Relaxed point defects in CuPdAsSe2 (Cmc21)

Each is one defect in a periodic cell, named by the atoms that it adds and removes. Nearby atoms may have rearranged, and its site needn't be the most stable one. Unless it was free, the lattice is the bulk crystal's, which may come from another functional.

One Cu vacancy (As12Cu11Pd12Se24), relaxed in r2SCAN:
59
Lattice="11.6671 0 0 -5.8336 -8.243 -6.1243 -23.3343 16.486 0" pbc="T T T"
Cu -2.015 -7.343 -6.067
Cu 2.015 -7.343 -6.067
Cu -15.547 0.855 -6.121
Cu -7.787 0.855 -6.121
Pd -9.727 -2.955 -6.026
Pd -5.834 -2.952 -6.03
Pd -1.94 -2.955 -6.026
Pd -23.334 5.29 -6.031
Pd -19.434 5.278 -6.027
Pd -15.568 5.278 -6.027
Se -17.501 6.886 -5.465
Se -21.379 6.881 -5.362
Se -13.623 6.881 -5.362
Se -4.006 -6.309 -5.294
Se 0 -6.308 -5.286
Se 4.006 -6.309 -5.294
Se -11.667 -1.353 -5.314
Se -7.785 -1.366 -5.348
Se -3.883 -1.366 -5.348
Se -17.501 1.939 -5.28
Se -13.597 1.95 -5.288
Se -9.737 1.95 -5.288
As -1.945 -3.888 -3.696
As 1.945 -3.888 -3.696
As 5.834 -3.881 -3.692
As -15.557 4.363 -3.688
As -11.667 4.359 -3.685
As -7.778 4.363 -3.688
Cu -17.501 7.387 -3.199
Cu -3.88 -0.846 -3.054
Cu 3.88 -0.846 -3.054
Cu -13.62 7.382 -3.071
Cu -9.714 7.382 -3.071
Cu 0 -0.729 -3.021
Pd -9.734 2.953 -2.96
Pd -5.834 2.95 -2.958
Pd -1.933 2.953 -2.96
Pd -23.334 11.19 -2.968
Pd -19.445 11.191 -2.981
Pd -15.556 11.191 -2.981
Se -7.789 1.37 -2.263
Se -3.878 1.37 -2.263
Se -17.501 9.577 -2.309
Se -13.618 9.604 -2.291
Se -9.716 9.604 -2.291
Se -1.93 -1.951 -2.235
Se 1.93 -1.951 -2.235
Se 5.834 -1.945 -2.225
Se 0 1.435 -2.157
Se -11.667 6.296 -2.227
Se -7.756 6.3 -2.235
Se -3.911 6.3 -2.235
As -5.834 3.875 -0.619
As -1.937 3.852 -0.602
As 1.937 3.852 -0.602
As -15.553 12.118 -0.631
As -11.667 12.113 -0.619
As -7.781 12.118 -0.631
Cu -5.834 9.077 -0.018

One Se vacancy (As12Cu12Pd12Se23), relaxed in r2SCAN:
59
Lattice="11.6671 0 0 -5.8336 -8.243 -6.1243 -23.3343 16.486 0" pbc="T T T"
Cu -5.834 -7.389 -6.099
Pd -19.455 5.29 -6.072
Pd -15.546 5.29 -6.072
Pd -9.708 -2.961 -6.047
Pd -5.834 -2.993 -6.016
Pd -1.959 -2.961 -6.047
Pd -23.334 5.289 -6.04
Se -11.667 -1.404 -5.481
Cu -11.667 0.88 -5.419
Se -21.391 6.874 -5.386
Se -17.501 6.863 -5.41
Se -13.61 6.874 -5.386
Se 0 -6.297 -5.306
Se -7.766 -1.391 -5.343
Se -3.902 -1.391 -5.343
Se -17.501 1.951 -5.297
Se -13.69 1.977 -5.321
Se -9.645 1.977 -5.321
Se -3.893 -6.312 -5.246
Se 3.893 -6.312 -5.246
As 5.834 -3.941 -3.666
As -1.903 -3.849 -3.72
As 1.903 -3.849 -3.72
As -15.54 4.374 -3.709
As -11.667 4.357 -3.696
As -7.794 4.374 -3.709
Cu 0 -0.795 -3.204
Cu -3.884 -0.842 -3.056
Cu 3.884 -0.842 -3.056
Cu -17.501 6.889 -3.118
Cu -13.56 7.419 -3.117
Cu -9.774 7.419 -3.117
Pd -9.725 2.952 -2.97
Pd -5.834 2.97 -2.979
Pd -1.942 2.952 -2.97
Pd -23.334 11.203 -2.981
Pd -19.472 11.247 -2.98
Pd -15.53 11.247 -2.98
Se -1.907 -1.917 -2.267
Se 1.907 -1.917 -2.267
Se -7.777 1.378 -2.292
Se -3.89 1.378 -2.292
Se 0 1.363 -2.28
Se -13.638 9.61 -2.299
Se -9.697 9.61 -2.299
Se 5.834 -1.958 -2.248
Se -11.667 6.275 -2.227
Se -7.86 6.317 -2.236
Se -3.807 6.317 -2.236
As -15.582 12.129 -0.677
As -11.667 12.121 -0.65
As -7.752 12.129 -0.677
As -5.834 3.875 -0.639
As -1.937 3.85 -0.612
As 1.937 3.85 -0.612
Cu 3.878 0.856 -0.001
Cu 7.79 0.856 -0.001
Cu -9.77 9.04 -0.034
Cu -1.897 9.04 -0.034
